Relaxed structures: La3InO3

One point defect at a time was put into La3InO3: In vacancy; La vacancy (site 1 of 3); C interstitial. The perfect cell has 28 atoms. Its lattice was held, and the atoms relaxed.

La3InO3 (C2/m), relaxed in r2SCAN:
{"group": "C2/m", "cell": {"a": 14.903, "b": 4.024, "c": 12.615, "beta": 122.83}, "sites": [["In", "4i", 0.0954, 0.5, 0.1467], ["La", "4i", 0.1254, 0, 0.9325], ["La", "4i", 0.1258, 0, 0.3949], ["La", "4i", 0.1532, 0.5, 0.6985], ["O", "4i", 0.0617, 0, 0.683], ["O", "4i", 0.1736, 0.5, 0.5154], ["O", "4i", 0.1933, 0.5, 0.9019]]}

La3InO3 (started in C2/m), relaxed in PBEsol (doubtful: it relaxed to a cell whose proportions differ from the given one's by over 8%):
{"group": "P-1", "cell": {"a": 4.001, "b": 7.606, "c": 10.691, "alpha": 90.46, "beta": 100.79, "gamma": 105.25}, "sites": [["In", "2i", 0.4489, 0.0449, 0.8525], ["La", "2i", 0.0454, 0.3932, 0.6977], ["La", "2i", 0.1929, 0.3177, 0.0681], ["La", "2i", 0.2684, 0.1418, 0.3948], ["O", "2i", 0.1583, 0.8315, 0.485], ["O", "2i", 0.2094, 0.5158, 0.9028], ["O", "2i", 0.3771, 0.4394, 0.3147]]}

La3InO3 (started in C2/m), relaxed in r2SCAN+D3(BJ)-ATM:
{"group": "P-1", "cell": {"a": 4.013, "b": 7.7, "c": 10.765, "alpha": 90.32, "beta": 100.74, "gamma": 105.1}, "sites": [["In", "2i", 0.4486, 0.044, 0.8534], ["La", "2i", 0.0449, 0.3918, 0.6979], ["La", "2i", 0.1928, 0.3178, 0.0676], ["La", "2i", 0.2685, 0.1428, 0.3943], ["O", "2i", 0.1582, 0.8318, 0.4847], ["O", "2i", 0.2087, 0.5152, 0.9021], ["O", "2i", 0.3791, 0.4406, 0.3175]]}

A neutral In vacancy in La3InO3 (C2/m), 28-atom cell, relaxed in r2SCAN:
27
Lattice="-7.4517 2.0121 0.0135 0 8.0485 0 -0.6314 -2.0121 -10.5984" pbc="T T T"
La -2.902 2.002 -9.886
La -2.925 6.058 -9.905
O -4.136 0.007 -9.575
O -4.101 4.031 -9.632
In -7.621 2.011 -8.995
In -7.548 6.047 -8.836
La -4.985 4.04 -7.456
La -4.982 -0.014 -7.393
O -3.676 2.018 -7.291
O -3.673 6.037 -7.301
La -1.469 2.028 -6.444
La -1.444 6.013 -6.431
O -6.44 3.955 -5.418
O -6.473 8.086 -5.34
O -1.574 -0.008 -5.103
O -1.604 4.032 -5.079
La -6.631 5.982 -4.291
La -6.702 2.05 -4.175
O -4.454 1.982 -3.273
O -4.407 6.062 -3.31
La -3.214 3.977 -3.23
La -3.175 8.09 -3.24
In -0.441 2.014 -1.63
O -3.962 8.028 -1.069
O -3.868 4.06 -1.038
La -5.177 6.02 -0.659
La -5.151 2.033 -0.628

A neutral In vacancy in La3InO3 (C2/m), 28-atom cell, relaxed in PBEsol (doubtful: it relaxed to a cell whose proportions differ from the given one's by over 8%):
27
Lattice="-7.338 2.0006 0.0022 0 8.0026 0 -0.6377 -2.0006 -10.4826" pbc="T T T"
La -2.874 1.991 -9.775
La -2.896 6.024 -9.792
O -4.086 0.009 -9.483
O -4.051 4.007 -9.54
In -7.514 2.001 -8.903
In -7.44 6.01 -8.749
La -4.911 4.016 -7.372
La -4.905 -0.013 -7.31
O -3.624 6.002 -7.255
O -3.631 2.007 -7.242
La -1.452 2.014 -6.367
La -1.422 5.98 -6.361
O -6.358 3.935 -5.37
O -6.391 8.037 -5.301
O -1.557 -0.009 -5.055
O -1.585 4.011 -5.032
La -6.541 5.95 -4.251
La -6.607 2.036 -4.14
O -4.396 1.968 -3.218
La -3.179 3.957 -3.207
O -4.352 6.03 -3.243
La -3.129 8.042 -3.211
In -0.44 2.003 -1.619
O -3.903 7.987 -1.052
O -3.817 4.033 -1.026
La -5.1 5.986 -0.67
La -5.077 2.022 -0.639

A neutral In vacancy in La3InO3 (C2/m), 28-atom cell, relaxed in r2SCAN+D3(BJ)-ATM:
27
Lattice="-7.4345 2.0063 0.016 0 8.025 0 -0.6263 -2.0063 -10.5575" pbc="T T T"
La -2.907 6.04 -9.868
La -2.885 1.998 -9.849
O -4.086 4.02 -9.594
O -4.12 0.008 -9.536
In -7.595 2.005 -8.959
In -7.528 6.03 -8.811
La -4.97 -0.013 -7.358
La -4.972 4.028 -7.421
O -3.666 2.012 -7.253
O -3.662 6.02 -7.265
La -1.458 2.02 -6.428
La -1.434 5.996 -6.414
O -6.425 3.941 -5.393
O -6.457 8.061 -5.313
O -1.569 -0.008 -5.083
O -1.595 4.022 -5.059
La -6.62 5.964 -4.264
La -6.692 2.044 -4.145
O -4.447 1.975 -3.26
O -4.397 6.044 -3.298
La -3.208 3.965 -3.224
La -3.168 8.066 -3.234
In -0.439 2.009 -1.62
O -3.952 8.005 -1.065
O -3.856 4.049 -1.035
La -5.171 6.003 -0.652
La -5.144 2.028 -0.621

A neutral La vacancy (site 1 of 3) in La3InO3 (C2/m), 28-atom cell, relaxed in r2SCAN:
27
Lattice="-7.4517 2.0121 0.0135 0 8.0485 0 -0.6314 -2.0121 -10.5984" pbc="T T T"
La -3.082 1.982 -9.812
La -2.957 6.082 -9.724
O -4.242 -0.022 -9.58
O -4.09 4.066 -9.565
In -7.541 2.358 -9.163
In -7.594 5.685 -9.202
O -4.053 6.088 -7.504
La -5.178 -0.005 -7.421
La -5.006 4.038 -7.385
O -3.73 1.97 -7.33
La -1.492 1.983 -6.381
O -6.492 3.961 -5.444
O -5.697 8.076 -5.058
O -1.499 3.711 -4.917
O -1.601 0.324 -4.833
La -6.693 6.043 -4.298
La -6.805 1.962 -4.204
La -3.48 8.077 -3.516
La -3.097 3.995 -3.262
O -4.443 5.925 -3.276
O -4.552 2.117 -3.202
In -0.396 5.726 -1.49
In -0.334 2.337 -1.408
O -3.767 8.12 -1.129
O -3.875 3.97 -1.046
La -5.142 1.998 -0.779
La -4.886 6.075 -0.847

A neutral La vacancy (site 1 of 3) in La3InO3 (C2/m), 28-atom cell, relaxed in PBEsol (doubtful: it relaxed to a cell whose proportions differ from the given one's by over 8%):
27
Lattice="-7.338 2.0006 0.0022 0 8.0026 0 -0.6377 -2.0006 -10.4826" pbc="T T T"
La -3.037 1.972 -9.718
La -2.926 6.048 -9.635
O -4.184 -0.014 -9.486
O -4.04 4.038 -9.472
In -7.423 2.331 -9.074
In -7.48 5.672 -9.088
O -3.991 6.055 -7.45
La -5.106 -0.002 -7.347
O -3.681 1.956 -7.273
La -4.931 4.014 -7.309
La -1.472 1.97 -6.311
O -6.407 3.935 -5.39
O -5.581 8.033 -4.993
O -1.481 3.697 -4.872
O -1.579 0.309 -4.795
La -6.588 6.012 -4.268
La -6.702 1.946 -4.165
La -3.435 8.032 -3.469
O -4.492 2.106 -3.154
La -3.064 3.972 -3.229
O -4.388 5.892 -3.233
In -0.403 5.712 -1.488
In -0.358 2.299 -1.421
O -3.728 8.072 -1.105
O -3.834 3.952 -1.033
La -5.085 1.988 -0.768
La -4.838 6.039 -0.836

A neutral La vacancy (site 1 of 3) in La3InO3 (C2/m), 28-atom cell, relaxed in r2SCAN+D3(BJ)-ATM:
27
Lattice="-7.4345 2.0063 0.016 0 8.025 0 -0.6263 -2.0063 -10.5575" pbc="T T T"
La -3.058 1.978 -9.773
La -2.942 6.062 -9.678
O -4.219 -0.021 -9.538
O -4.087 4.052 -9.524
In -7.567 5.701 -9.166
In -7.517 2.323 -9.131
O -4.035 6.068 -7.459
La -5.171 -0.005 -7.392
O -3.721 1.965 -7.298
La -4.997 4.025 -7.346
La -1.484 1.973 -6.37
O -6.482 3.951 -5.416
O -5.683 8.052 -5.032
O -1.5 3.709 -4.915
O -1.599 0.315 -4.826
La -6.688 6.029 -4.275
La -6.796 1.954 -4.178
La -3.474 8.05 -3.511
La -3.087 3.986 -3.257
O -4.442 5.904 -3.26
O -4.54 2.114 -3.193
In -0.396 5.732 -1.481
In -0.326 2.307 -1.399
O -3.748 8.096 -1.125
O -3.85 3.96 -1.04
La -5.126 1.992 -0.773
La -4.88 6.058 -0.839

A neutral C interstitial in La3InO3 (C2/m), 28-atom cell, relaxed in r2SCAN:
29
Lattice="-7.4517 2.0121 0.0135 0 8.0485 0 -0.6314 -2.0121 -10.5984" pbc="T T T"
La -2.917 1.951 -9.894
La -2.995 5.958 -9.9
O -4.203 -0.057 -9.557
O -4.164 3.941 -9.564
In -7.716 1.846 -9.128
In -7.706 6.066 -9.148
C -7.386 3.96 -8.574
La -4.929 -0.056 -7.375
La -5.088 3.946 -7.421
O -3.706 1.926 -7.333
O -3.702 5.983 -7.304
La -1.356 1.95 -6.479
La -1.471 5.958 -6.377
O -6.532 7.965 -5.48
O -6.508 3.967 -5.389
O -1.566 -0.093 -5.155
O -1.543 3.974 -5.129
La -6.64 1.937 -4.176
La -6.645 5.971 -4.122
O -4.357 5.966 -3.413
O -4.382 1.946 -3.301
La -3.096 3.969 -3.182
La -3.106 7.966 -3.189
In -0.473 1.834 -1.595
In -0.448 6.073 -1.607
O -3.92 3.99 -1.022
O -3.951 7.944 -1.015
La -5.092 1.954 -0.771
La -5.22 5.955 -0.611

A neutral C interstitial in La3InO3 (C2/m), 28-atom cell, relaxed in PBEsol (doubtful: it relaxed to a cell whose proportions differ from the given one's by over 8%):
29
Lattice="-7.338 2.0006 0.0022 0 8.0026 0 -0.6377 -2.0006 -10.4826" pbc="T T T"
La -2.878 1.937 -9.782
La -2.955 5.927 -9.794
O -4.146 -0.057 -9.462
O -4.098 3.92 -9.474
In -7.591 6.041 -9.055
In -7.599 1.828 -9.031
C -7.277 3.94 -8.5
La -4.863 -0.056 -7.297
O -3.654 1.916 -7.28
La -5.013 3.924 -7.347
O -3.652 5.949 -7.247
La -1.349 1.938 -6.402
La -1.456 5.923 -6.306
O -6.448 7.917 -5.426
O -6.423 3.946 -5.339
O -1.552 -0.091 -5.1
O -1.531 3.949 -5.075
La -6.55 1.926 -4.144
La -6.558 5.936 -4.084
O -4.301 5.931 -3.36
O -4.325 1.936 -3.259
La -3.064 3.945 -3.155
La -3.077 7.922 -3.164
In -0.476 1.834 -1.587
In -0.447 6.027 -1.598
O -3.865 3.965 -1.007
O -3.897 7.902 -1.002
La -5.024 1.943 -0.768
La -5.142 5.92 -0.615

A neutral C interstitial in La3InO3 (C2/m), 28-atom cell, relaxed in r2SCAN+D3(BJ)-ATM:
29
Lattice="-7.4345 2.0063 0.016 0 8.025 0 -0.6263 -2.0063 -10.5575" pbc="T T T"
La -2.895 1.947 -9.858
La -2.987 5.939 -9.855
O -4.183 -0.053 -9.516
O -4.151 3.925 -9.526
In -7.69 1.829 -9.083
In -7.681 6.06 -9.106
C -7.361 3.949 -8.554
La -5.074 3.934 -7.386
La -4.917 -0.055 -7.339
O -3.692 1.922 -7.297
O -3.693 5.964 -7.272
La -1.351 1.945 -6.461
La -1.465 5.94 -6.357
O -6.517 7.934 -5.453
O -6.493 3.964 -5.364
O -1.56 -0.091 -5.135
O -1.539 3.96 -5.107
La -6.621 1.93 -4.163
La -6.638 5.954 -4.091
O -4.35 5.948 -3.409
O -4.367 1.941 -3.297
La -3.093 3.959 -3.178
La -3.101 7.942 -3.184
In -0.472 1.792 -1.584
In -0.445 6.092 -1.596
O -3.907 3.983 -1.02
O -3.945 7.916 -1.01
La -5.077 1.949 -0.766
La -5.219 5.936 -0.6
